Relaxed structures: amorphous SiO2/HfO2 with an oxide layer of 50% P and 50% Sn

Each slab has the added oxide between SiO2 below and HfO2 above. Learned potentials melted, quenched and relaxed it. DFT then relaxed only its middle, for up to 12 steps.

A slab (Hf24O114P4Si24Sn4), relaxed in r2SCAN:
170
Lattice="10.5 0 0 0 10.5 0 0 0 30" pbc="T T F"
O 2.996 5.014 5.139
O 5.366 3.873 5.54
O 5.246 6.572 5.479
Si 4.455 5.193 5.841
O 0.257 4.085 6.103
O 7.318 8.254 6.074
Si 1.819 4.564 6.206
O 7.016 1.911 6.278
O 10.146 8.079 6.428
Si 5.887 7.631 6.564
O 3.101 0.407 6.66
O 2.465 3.141 6.727
Si 5.922 2.995 6.8
O 4.772 8.794 6.817
O 1.563 6.036 6.87
Si 8.675 8.676 6.912
O 8.685 10.321 6.96
O 2.119 8.527 7.246
Si 8.118 1.306 7.312
Si 0.922 7.451 7.309
Si 3.167 1.871 7.408
O 9.255 2.443 7.423
Si 3.418 9.474 7.393
O 4.248 5.209 7.499
O 4.739 2.2 7.556
Si 10.026 3.853 7.556
O 6.521 4.073 7.891
O 6.17 6.789 7.937
O 9.201 5.213 7.957
O 8.483 7.932 8.337
Si 5.619 5.339 8.41
O 7.323 1.287 8.727
O 0.644 3.569 8.71
O 0.328 7.123 8.802
O 2.486 1.594 8.863
Si 9.276 6.598 8.856
O 3.622 9.763 8.995
Si 3.035 0.456 9.908
O 5.665 5.42 10.042
Si 7.547 1.843 10.203
O 8.931 2.702 10.197
Si 10.487 3.236 10.226
O 8.711 6.33 10.309
O 6.173 2.622 10.567
O 4.124 1.096 10.915
O 1.879 10.36 10.866
O 0.931 2.207 10.988
O 7.666 0.549 11.176
O 10.43 4.526 11.164
Si 4.85 2.384 11.514
O 3.797 3.635 11.647
Si 5.99 5.648 11.631
Si 8.587 7.044 11.745
O 8.696 8.641 11.719
Si 1.057 0.855 11.847
O 10.108 0.226 12.078
O 7.007 6.834 12.076
Si 8.625 10.174 12.102
O 1.957 5.65 12.203
O 6.772 4.398 12.345
O 4.596 5.949 12.397
Si 0.399 5.237 12.534
Si 3.349 4.912 12.614
O 9.776 6.448 12.682
O 5.496 2.204 13.004
O 1.714 1.179 13.263
O 8.149 2.369 13.416
Si 6.695 3.207 13.413
O 8.145 10.373 13.687
O 5.151 9.886 13.832
O 0.393 4.361 13.89
O 3.257 4.535 14.178
P 8.458 1.203 14.43
O 2.721 9.566 14.65
O 9.881 1.242 14.886
O 6.529 3.75 14.908
P 4.215 9.728 14.943
Sn 1.37 0.578 15.098
Sn 6.255 7.05 15.304
Sn 1.725 4.216 15.399
O 7.433 1.357 15.568
O 2.157 2.276 15.849
O 4.688 8.529 15.909
O 4.247 0.364 16.1
Si 7.017 2.88 16.231
O 7.933 6.535 16.219
O 5.163 5.991 16.648
O 8.391 3.471 16.736
O 0.581 5.135 16.72
O 0.98 10.254 16.776
O 3.444 4.149 16.854
O 5.747 2.684 17.142
Hf 3.872 2.033 17.234
Hf 9.032 5.285 17.321
O 6.915 9.314 17.392
P 4.012 5.46 17.499
O 2.855 6.43 17.661
Hf 4.794 9.446 17.861
O 9.389 9.32 18.264
O 2.935 9.197 18.433
P 7.906 9.471 18.54
O 9.728 6.727 18.593
O 4.737 0.765 18.679
O 2.452 1.644 18.654
Hf 0.983 9.989 18.726
O 4.736 5.09 18.821
O 7.59 5.097 18.815
O 10.18 4.294 19.023
Hf 1.167 6.089 19.005
O 10.353 1.179 19.168
O 2.254 4.357 19.234
O 4.972 7.949 19.186
O 7.602 0.253 19.32
O 7.605 8.279 19.531
Hf 1.03 2.8 19.597
O 0.996 8.095 19.635
Hf 6.38 6.494 19.653
O 2.658 6.425 20.522
Hf 9.459 7.803 20.464
Hf 3.237 8.405 20.457
Hf 3.69 1.057 20.551
Hf 8.916 1.133 20.61
O 7.787 2.808 20.627
Hf 8.779 4.542 20.562
O 2.152 10.212 20.567
Sn 3.678 4.615 20.671
O 4.782 2.88 20.931
O 10.425 6.072 21.027
O 7.878 6.339 20.984
O 9.835 9.756 21.028
O 2.342 2.643 21.121
O 10.195 2.799 21.137
O 5.178 5.987 21.13
O 4.675 9.816 21.077
O 3.759 1.024 22.724
O 9.01 1.024 22.713
O 3.76 4.503 22.722
O 9.011 4.501 22.715
O 3.773 8.012 22.719
O 9.024 8.013 22.709
O 1.04 1.015 22.92
O 6.288 1.014 22.919
O 1.041 4.508 22.92
O 6.289 4.508 22.919
O 1.051 8.011 22.91
O 6.299 8.012 22.907
Hf 5.172 2.762 23.21
Hf 10.424 2.76 23.203
Hf 5.184 6.261 23.201
Hf 10.437 6.259 23.197
Hf 5.184 9.762 23.203
Hf 10.436 9.761 23.195
Hf 2.514 1.012 24.311
Hf 7.767 1.013 24.302
Hf 2.516 4.508 24.31
Hf 7.767 4.508 24.303
Hf 2.522 8.01 24.303
Hf 7.774 8.011 24.295
O 1.366 2.76 24.733
O 3.81 2.763 24.692
O 6.619 2.762 24.732
O 9.061 2.762 24.682
O 1.377 6.264 24.727
O 3.818 6.26 24.674
O 6.629 6.266 24.723
O 9.069 6.26 24.665
O 1.376 9.758 24.726
O 3.818 9.763 24.675
O 6.63 9.759 24.725
O 9.069 9.764 24.664

A slab (Hf24O114P4Si24Sn4), relaxed in r2SCAN:
170
Lattice="10.5 0 0 0 10.5 0 0 0 30" pbc="T T F"
O 10.183 8.895 5.217
O 0.717 1.18 5.44
O 9.416 6.224 5.488
O 10.373 3.712 5.566
O 7.665 4.291 5.838
O 4.187 0.811 5.935
Si 0.645 10.102 5.912
O 5.076 3.48 5.98
Si 9.2 7.764 5.983
O 7.568 8.087 6.037
O 2.51 2.918 6.117
Si 9.216 4.729 6.142
O 2.205 9.547 6.068
Si 0.905 2.618 6.243
O 4.89 8.663 6.39
Si 3.995 2.358 6.509
O 5.842 6.102 6.547
Si 6.223 4.49 6.586
Si 3.746 9.859 6.609
Si 6.169 7.696 6.846
O 10.27 10.38 7.245
O 9.73 7.758 7.518
O 9.373 4.705 7.772
O 0.59 2.769 7.863
O 4.166 2.169 8.129
O 6.368 3.982 8.114
O 3.679 10.112 8.229
Si 9.988 9.17 8.259
O 6.127 0.39 8.411
O 6.428 7.874 8.469
Si 10.389 3.931 8.785
Si 4.596 0.791 8.892
O 0.977 9.071 8.88
O 8.571 9.499 8.936
Si 7.471 0.145 9.297
O 8.128 1.631 9.293
O 1.068 4.915 9.329
O 5.421 5.884 9.457
Si 5.889 4.372 9.56
Si 6.136 7.234 9.914
O 9.669 3.418 10.146
O 4.531 3.783 10.178
O 2 7.158 10.369
Si 1.215 8.581 10.44
O 4.456 1.057 10.465
Si 8.242 2.728 10.477
O 7.123 3.918 10.525
Si 1.516 5.637 10.688
O 5.002 8.004 10.803
O 7.045 10.219 10.789
O 7.379 6.818 10.882
O 10.269 8.142 11.214
O 1.749 9.756 11.381
O 2.594 4.817 11.546
Si 4.128 4.345 11.648
O 0.194 5.753 11.68
O 8.018 1.933 11.87
Si 4.382 1.505 12.048
Si 7.212 0.521 12.186
O 5.001 5.663 12.172
Si 4.708 7.38 12.281
P 10.308 7.091 12.385
O 2.849 1.272 12.476
O 4.518 3.071 12.529
O 5.686 0.773 12.684
Si 1.754 0.131 12.792
Sn 7.171 6.306 12.818
O 3.278 7.637 12.815
O 0.228 0.663 13.13
O 8.991 6.934 13.086
O 8.236 10.161 13.089
O 5.931 7.739 13.278
O 0.792 7.463 13.431
Si 9.463 0.161 14.059
O 2.375 9.892 14.056
O 7.262 5.042 14.375
Sn 2.383 8.013 14.541
O 10.078 9.423 14.9
O 8.675 1.137 15.096
O 5.919 0.799 15.35
O 2.85 6.17 15.271
O 5.206 5.575 15.557
P 6.801 5.539 15.809
O 4.328 8.01 15.778
O 7.217 6.987 15.943
Si 7.406 0.68 16.045
P 4.062 6.485 16.153
O 1.445 8.421 16.222
O 7.285 9.485 16.231
P 0.044 9.027 16.366
Sn 5.126 9.888 16.576
O 9.647 7.876 16.779
O 7.167 4.693 16.969
O 0.007 10.258 17.231
O 3.503 0.129 17.25
O 7.39 1.256 17.512
O 3.904 6.235 17.603
Sn 7.823 8.038 17.652
O 5.782 9.488 18.512
O 6.356 7.082 18.753
O 8.913 6.708 19.05
O 8.641 9.342 18.974
O 1.789 1.429 19.126
O 1.766 4.167 19.09
O 8.971 4.182 19.136
O 5.298 4.468 19.237
O 1.856 9.44 19.162
Hf 3.495 0.238 19.278
O 5.277 1.453 19.286
Hf 7.211 5.239 19.333
O 1.755 6.663 19.264
Hf 0.157 0.132 19.367
Hf 7.132 0.404 19.366
O 9 1.357 19.363
Hf 3.411 5.3 19.455
Hf 0.115 5.35 19.588
O 3.866 9.134 20.542
Hf 5.548 8.003 20.573
Hf 1.937 8.089 20.62
Hf 1.832 2.728 20.688
Hf 8.911 2.798 20.726
Hf 5.316 2.862 20.704
Hf 8.837 8.033 20.705
O 0.034 9.15 20.789
O 3.527 3.911 20.936
O 7.135 3.892 20.857
O 7.06 9.217 20.867
O 0.139 3.948 21.035
O 3.757 6.645 20.964
O 3.515 1.39 21.116
O 7.114 1.447 21.137
O 0.01 6.644 21.145
O 7.146 6.568 21.097
O 0.207 1.369 21.155
O 1.871 2.539 22.786
O 5.37 2.536 22.787
O 8.877 2.541 22.788
O 1.87 7.788 22.785
O 5.374 7.785 22.782
O 8.882 7.791 22.786
O 1.872 0.012 22.986
O 5.371 0.009 22.98
O 8.873 0.011 22.985
O 1.868 5.261 22.983
O 5.37 5.259 22.98
O 8.871 5.262 22.979
Hf 0.122 1.127 23.272
Hf 3.621 1.125 23.271
Hf 7.121 1.123 23.272
Hf 0.12 6.378 23.269
Hf 3.619 6.373 23.265
Hf 7.12 6.374 23.267
Hf 1.867 3.788 24.372
Hf 5.368 3.787 24.371
Hf 8.871 3.79 24.372
Hf 1.872 9.037 24.372
Hf 5.371 9.035 24.369
Hf 8.874 9.039 24.373
O 0.121 2.497 24.745
O 3.619 2.492 24.744
O 7.117 2.492 24.743
O 0.121 7.745 24.745
O 3.622 7.74 24.738
O 7.122 7.742 24.738
O 0.117 4.939 24.798
O 3.619 4.933 24.793
O 7.119 4.934 24.794
O 0.123 10.187 24.802
O 3.623 10.182 24.796
O 7.119 10.184 24.797

A slab (Hf24O114P4Si24Sn4), relaxed in r2SCAN:
170
Lattice="10.5 0 0 0 10.5 0 0 0 30" pbc="T T F"
O 1.71 0.561 5.251
O 2.025 3.406 5.378
O 2.77 6.049 5.641
O 9.518 6.581 5.63
O 8.828 3.955 5.689
O 10.242 9.147 5.724
O 4.935 7.755 5.754
O 2.35 8.626 5.758
Si 1.447 2 5.971
O 10.325 1.927 6.094
Si 1.227 9.735 6.094
O 7.623 1.511 6.199
Si 3.375 7.465 6.209
O 7.717 8.217 6.305
Si 2.111 4.739 6.354
Si 9.323 7.994 6.413
Si 8.882 2.516 6.466
Si 9.522 5.212 6.473
Si 6.15 8.318 6.725
O 5.924 9.937 6.817
O 0.576 4.932 6.853
Si 6.875 0.625 7.365
O 2.175 1.933 7.429
O 3.033 4.495 7.65
O 1.116 10.161 7.683
O 8.635 5.38 7.841
O 3.365 7.484 7.834
O 9.944 7.774 7.919
O 8.842 2.826 8.064
O 5.944 7.46 8.105
O 8.086 10.448 8.21
O 5.98 1.523 8.357
Si 1.67 0.915 8.581
Si 8.258 4.146 8.816
Si 4.543 7.228 8.924
O 6.67 3.954 9.039
Si 3.431 4.449 9.204
O 4.426 5.698 9.443
O 0.542 1.678 9.487
Si 5.815 2.644 9.477
Si 10.243 8.003 9.502
O 2.708 0.22 9.629
O 4.264 3.114 9.624
O 0.698 6.726 9.777
O 9.071 4.375 10.165
O 2.112 4.551 10.158
O 0.625 9.221 10.178
O 8.805 8.034 10.299
O 4.441 8.055 10.299
O 6.389 1.97 10.829
Si 1.403 5.826 10.9
Si 1.897 9.996 10.867
Si 0.227 1.635 11.073
O 6.825 9.81 11.074
O 9.312 0.852 11.368
Si 7.893 8.639 11.479
Si 9.598 4.323 11.677
O 2.612 6.563 11.67
Si 3.647 7.796 11.702
O 1.375 0.744 11.768
Si 6.347 0.693 11.825
O 0.047 3.019 11.831
O 0.204 5.482 11.942
O 2.774 9.13 11.869
O 7.147 7.494 12.321
O 4.936 0.624 12.569
O 8.286 4.35 12.571
O 8.883 9.307 12.627
P 8.968 0.339 12.82
O 7.518 0.86 13.015
O 4.626 7.555 12.955
Sn 4.172 2.333 13.404
O 6.034 3.076 13.423
Si 6.1 7.144 13.511
Si 7.134 4.207 13.71
O 6.278 5.586 13.778
O 9.864 0.782 13.927
O 0.53 9.332 14.012
O 2.914 9.228 14.932
O 7.984 3.962 15.044
O 6.179 7.926 14.959
P 1.392 9.024 15.218
O 1.196 7.513 15.509
Hf 4.386 8.443 16.038
O 3.922 3.584 16.273
O 3.944 6.636 16.256
O 9.046 7.704 16.314
O 1.061 9.845 16.459
O 6.197 2.775 16.948
O 6.613 5.576 16.95
Hf 7.833 3.948 16.971
Sn 7.254 7.407 16.964
O 4.426 1.154 17.054
O 9.463 2.432 17.129
Sn 0.104 6.733 17.088
P 4.706 2.65 17.196
O 1.535 5.39 17.292
O 6.023 8.996 17.294
Hf 3.415 5.255 17.523
O 1.479 1.722 17.645
O 9.221 5.326 17.767
O 3.498 9.144 17.788
P 0.034 1.984 18.084
Hf 1.872 10.176 18.316
O 4.272 3.222 18.621
O 0.593 8.004 18.554
Hf 5.256 10.431 18.634
O 10.232 0.562 18.744
O 7.325 3.877 19.119
O 3.899 6.387 19.078
O 7.578 7.287 19.054
O 6.787 0.958 19.303
O 0.013 2.958 19.276
O 3.464 0.679 19.443
Hf 8.537 5.443 19.702
O 0.075 5.681 20.03
O 5.397 9.087 20.173
O 1.402 9.536 20.298
Hf 3.495 2.435 20.513
Hf 0.275 7.681 20.529
Hf 7.291 2.5 20.57
O 2.4 4.069 20.568
Hf 3.971 7.568 20.569
O 9.168 9.251 20.713
Sn 10.456 0.325 20.772
Hf 7.294 8.324 20.752
Hf 0.466 3.887 20.955
O 8.841 4.049 21.109
O 1.581 1.65 21.207
O 5.385 2.103 21.219
O 8.76 6.872 21.247
O 2.053 7.06 21.245
O 8.93 1.456 21.265
O 5.646 6.835 21.275
O 0.174 2.891 22.864
O 3.68 2.887 22.87
O 7.18 2.894 22.875
O 0.179 8.137 22.86
O 3.689 8.135 22.865
O 7.195 8.142 22.869
O 0.182 0.363 23.054
O 3.687 0.36 23.057
O 7.185 0.364 23.065
O 0.184 5.608 23.062
O 3.685 5.608 23.066
O 7.184 5.614 23.072
Hf 1.933 1.475 23.343
Hf 8.933 1.482 23.349
Hf 1.934 6.721 23.347
Hf 5.435 1.478 23.356
Hf 5.435 6.726 23.354
Hf 8.937 6.73 23.351
Hf 0.185 9.391 24.444
Hf 3.686 9.389 24.448
Hf 0.18 4.138 24.454
Hf 3.681 4.137 24.458
Hf 7.182 4.144 24.462
Hf 7.19 9.392 24.454
O 1.925 2.841 24.819
O 5.428 2.844 24.831
O 8.933 2.849 24.827
O 1.934 8.094 24.813
O 5.44 8.095 24.824
O 8.945 8.098 24.826
O 1.936 0.035 24.868
O 5.435 0.035 24.878
O 8.938 0.042 24.876
O 1.932 5.285 24.881
O 5.429 5.287 24.886
O 8.934 5.292 24.883

A slab (Hf24O114P4Si24Sn4), relaxed in r2SCAN:
170
Lattice="10.5 0 0 0 10.5 0 0 0 30" pbc="T T F"
O 8.546 9.016 5.208
O 9.991 1.163 5.405
O 8.214 6.169 5.438
O 1.482 3.083 5.833
O 9.409 3.753 5.851
O 6.736 4.058 6.034
Si 7.879 7.685 5.972
Si 9.007 10.452 5.96
O 2.165 5.665 6.117
O 6.249 7.796 6.127
O 7.59 0.715 6.176
Si 10.462 2.546 6.194
Si 8.198 4.75 6.281
O 3.49 7.952 6.42
O 4.088 3.887 6.454
Si 2.477 4.132 6.601
O 5.176 10.099 6.643
Si 4.969 8.501 6.865
Si 2.273 7.023 7.015
Si 5.566 3.624 7.082
O 0.841 7.789 7.064
Si 6.334 0.602 7.195
O 9.816 9.944 7.285
O 5.664 2.043 7.395
O 8.616 7.689 7.409
O 10.492 2.224 7.777
Si 10.016 8.405 7.786
O 8.33 4.993 7.897
O 2.137 4.033 8.186
O 5.89 4.426 8.481
O 2.608 6.528 8.54
O 4.992 8.235 8.454
O 6.987 0.029 8.56
Si 7.31 4.896 9.162
O 10.341 7.891 9.25
Si 0.152 1.655 9.264
O 1.082 0.364 9.377
Si 2.214 5.161 9.374
O 9.127 1.278 9.62
Si 7.95 0.224 9.852
O 7.301 6.316 9.948
Si 4.235 8.469 9.886
O 2.731 9.025 9.964
O 7.705 3.748 10.227
O 0.867 5.14 10.332
O 8.495 9.272 10.271
O 0.805 2.638 10.37
O 3.335 4.858 10.515
O 3.333 0.786 10.658
Si 9.857 8.464 10.652
O 5.186 9.639 10.677
Si 1.791 10.234 10.708
O 4.311 7.185 10.818
O 7.271 0.792 11.171
O 0.578 9.194 11.288
Si 0.659 3.875 11.39
Si 7.754 6.775 11.426
P 4.336 0.104 11.557
O 9.26 7.267 11.569
Si 3.867 5.895 11.656
Si 8.101 3.781 11.784
O 9.66 3.723 11.968
O 1.632 0.504 12.255
O 5.135 1.18 12.316
O 5.197 5.298 12.291
O 7.734 5.306 12.324
O 6.605 7.392 12.358
Si 6.761 1.285 12.585
O 3.705 9.666 12.63
O 7.234 2.827 12.718
O 1.531 3.941 12.767
O 2.848 6.305 12.912
Si 6.402 5.972 13.207
Si 2.319 10.208 13.474
O 7.148 0.42 13.843
O 1.419 8.954 13.961
Sn 1.674 5.345 14.161
O 7.945 6.893 14.331
O 10.27 5.782 14.44
O 6.117 5.004 14.5
O 2.936 0.504 14.704
P 9.057 6.428 15.265
O 9.663 10.499 15.468
Sn 7.611 0.334 15.728
Sn 0.559 8.981 15.716
O 4.411 6.619 15.819
O 3.537 2.669 16.129
O 2.118 4.813 16.119
O 9.696 7.574 16.094
O 8.425 5.411 16.247
O 2.068 7.423 16.168
Sn 6.228 5.688 16.271
Hf 3.757 0.57 16.526
O 4.048 9.023 16.527
O 7.096 9.162 16.492
O 5.744 1.155 16.605
P 3.557 7.599 16.619
O 8.403 1.855 16.782
O 1.122 2.649 16.846
P 2.434 3.388 16.833
O 1.396 10.293 16.901
Hf 10.285 1.045 17.276
O 5.979 4.284 17.601
O 6.445 6.964 17.718
Hf 6.706 2.29 18.147
O 3.572 7.124 18.126
O 2.898 3.924 18.236
O 9.369 9.965 18.205
O 3.19 0.683 18.419
Hf 7.343 8.904 18.428
Hf 1.79 5.822 18.521
O 8.119 3.793 18.753
O 8.551 7.299 18.896
O 7.241 0.511 18.98
O 0.889 7.41 18.979
O 0.41 4.697 19.127
Hf 7.177 5.607 19.073
O 10.488 1.734 19.247
O 5.754 8.634 19.625
O 5.427 2.588 19.655
Hf 2.18 0.298 20.03
Hf 9.069 0.435 20.083
Hf 4.045 3.79 20.111
Hf 9.546 3.761 20.128
O 5.432 5.593 20.09
Hf 4.38 7.461 20.12
Hf 9.939 7.892 20.203
O 2.85 5.688 20.32
O 0.4 9.739 20.314
O 3.06 9.087 20.593
O 8.312 9.122 20.646
O 2.766 2.207 20.659
O 8.358 2.191 20.736
O 8.467 5.483 20.671
O 4.239 0.394 22.266
O 9.491 0.396 22.274
O 4.238 3.898 22.267
O 9.488 3.899 22.274
O 4.24 7.396 22.266
O 9.49 7.395 22.273
O 1.711 0.401 22.465
O 6.963 0.403 22.465
O 1.71 3.901 22.463
O 6.962 3.902 22.466
O 1.712 7.4 22.464
O 6.964 7.402 22.467
Hf 2.825 2.152 22.75
Hf 8.077 2.152 22.757
Hf 2.826 5.651 22.751
Hf 8.078 5.652 22.759
Hf 2.827 9.15 22.751
Hf 8.079 9.152 22.758
Hf 0.243 0.4 23.858
Hf 5.49 0.4 23.851
Hf 0.243 3.9 23.857
Hf 5.49 3.9 23.852
Hf 0.243 7.4 23.857
Hf 5.49 7.401 23.852
O 4.196 2.149 24.221
O 9.447 2.152 24.23
O 4.197 5.652 24.222
O 9.448 5.652 24.233
O 4.197 9.148 24.224
O 9.449 9.148 24.231
O 1.389 2.152 24.278
O 6.637 2.151 24.279
O 1.39 5.65 24.277
O 6.637 5.65 24.279
O 1.389 9.152 24.277
O 6.637 9.153 24.279

A slab (Hf24O114P4Si24Sn4), relaxed in r2SCAN:
170
Lattice="10.5 0 0 0 10.5 0 0 0 30" pbc="T T F"
O 1.194 2.421 5.218
O 9.444 0.815 5.577
O 3.773 2.955 5.643
O 1.853 4.984 5.6
O 1.628 7.661 5.695
Si 2.246 3.444 5.935
O 3.962 6.274 5.922
O 5.391 8.342 5.852
O 7.312 9.922 5.876
O 5.031 0.62 5.992
Si 0.433 1.247 6.039
O 1.341 10.381 5.996
O 9.752 8.802 6.166
Si 2.404 6.354 6.29
O 6.418 5.698 6.423
Si 0.856 8.887 6.434
Si 8.786 10.09 6.429
Si 5.823 9.786 6.465
Si 4.861 2.137 6.55
O 6.269 3.005 6.562
Si 5.295 6.881 6.565
Si 6.443 4.4 7.415
O 0.125 1.775 7.543
O 2.088 3.343 7.534
O 2.34 6.485 7.92
O 1.108 8.76 8.031
O 8.699 10.322 8.044
O 4.353 1.982 8.101
O 5.719 9.681 8.094
O 5.27 7.155 8.167
O 5.158 4.375 8.41
O 7.704 4.504 8.446
Si 0.986 2.712 8.523
Si 1.553 7.498 8.933
Si 5.941 8.342 9.023
Si 4.568 3.106 9.235
O 0.121 3.906 9.17
O 7.539 8.285 9.274
O 0.285 6.618 9.411
Si 8.312 9.714 9.464
O 1.476 1.772 9.75
O 3.27 3.727 9.913
O 7.319 0.31 10.132
Si 7.767 4.444 10.074
Si 0.045 5.207 10.156
O 2.363 7.976 10.238
O 5.473 2.334 10.364
O 9.574 9.421 10.421
O 7.973 2.886 10.485
O 5.245 8.479 10.474
O 6.407 5.081 10.714
O 9.015 5.263 10.667
Si 6.911 1.722 10.804
O 2.566 10.436 11.228
Si 1.609 1.249 11.27
O 1.076 5.109 11.415
Si 2.313 8.88 11.585
Sn 2.701 4.108 11.704
O 0.158 0.817 11.865
Si 10.049 9.818 11.918
Si 5.196 8.305 12.079
Si 5.808 5.309 12.202
O 2.225 2.337 12.298
O 0.817 8.821 12.291
O 6.945 1.366 12.382
O 4.267 4.894 12.461
O 5.832 6.898 12.549
O 3.595 8.369 12.486
O 6.063 9.427 12.864
O 8.73 9.846 12.887
O 6.759 4.404 13.135
Si 7.245 10.487 13.165
O 7.148 0.46 14.74
Si 7.165 4.38 14.708
O 7.808 2.89 15.037
O 8.129 5.63 14.959
O 2.56 6.034 15.002
O 3.744 9.653 15.162
O 5.672 4.445 15.461
P 7.838 1.481 15.703
O 9.29 1.021 15.84
O 0.12 5.759 15.794
Sn 3.582 7.67 15.771
O 5.367 6.866 15.969
O 1.461 10.182 16.032
P 1.562 5.814 16.236
O 9.949 8.258 16.429
P 2.934 10.226 16.433
Sn 8.83 6.561 16.594
P 5.553 5.444 16.679
O 7.125 1.466 17.01
O 1.962 7.17 16.972
Hf 10.135 10.029 16.977
O 1.924 4.619 17.087
O 3.222 0.962 17.234
O 7.536 7.969 17.198
O 6.971 5.28 17.276
O 3.381 9.002 17.373
O 4.479 5.234 17.656
O 9.196 5.966 18.514
O 8.809 10.177 18.59
O 0.853 10.035 18.684
O 3.455 2.951 18.942
O 8.749 2.988 18.913
O 0.946 2.838 19.014
O 6.249 3.055 19.024
Hf 2.169 8.214 19.025
Hf 7.372 8.457 19.043
O 6.186 10.122 18.978
Sn 2.214 4.529 19.145
Hf 7.461 1.37 19.151
O 1.304 6.349 19.217
Hf 2.375 1.26 19.318
Hf 7.567 4.681 19.252
O 6.69 6.575 19.392
O 3.863 7.441 19.455
O 3.123 9.867 19.784
O 8.992 8.2 20.296
Hf 10.162 6.399 20.413
Hf 10.097 9.999 20.425
Hf 10.068 2.96 20.487
Hf 4.853 3.095 20.465
O 3.729 4.896 20.472
Hf 5.095 6.453 20.552
Hf 4.927 10.158 20.563
O 8.918 1.163 20.659
O 3.755 1.404 20.809
O 8.95 4.783 20.761
O 0.982 8.32 20.846
O 0.976 1.146 20.9
O 6.249 1.295 20.922
O 0.954 4.624 20.927
O 6.245 4.683 20.979
O 6.021 8.386 20.974
O 5.043 3.011 22.611
O 10.293 3.012 22.609
O 5.042 6.514 22.61
O 10.292 6.514 22.608
O 5.042 10.011 22.608
O 10.292 10.014 22.608
O 2.321 3.005 22.805
O 7.571 3.006 22.806
O 2.321 6.504 22.805
O 7.571 6.504 22.807
O 2.321 10.005 22.805
O 7.57 10.005 22.804
Hf 1.207 1.255 23.094
Hf 6.457 1.254 23.093
Hf 1.208 4.755 23.093
Hf 6.458 4.756 23.094
Hf 1.208 8.255 23.091
Hf 6.458 8.255 23.093
Hf 3.793 3.004 24.195
Hf 9.044 3.006 24.195
Hf 3.793 6.504 24.194
Hf 9.044 6.505 24.193
Hf 3.794 10.004 24.193
Hf 9.044 10.005 24.194
O 2.648 1.254 24.619
O 5.089 1.257 24.565
O 7.899 1.255 24.618
O 10.339 1.26 24.567
O 2.648 4.754 24.62
O 5.088 4.759 24.566
O 7.898 4.755 24.622
O 10.339 4.76 24.563
O 2.648 8.254 24.617
O 5.089 8.26 24.566
O 7.899 8.255 24.619
O 10.339 8.26 24.564
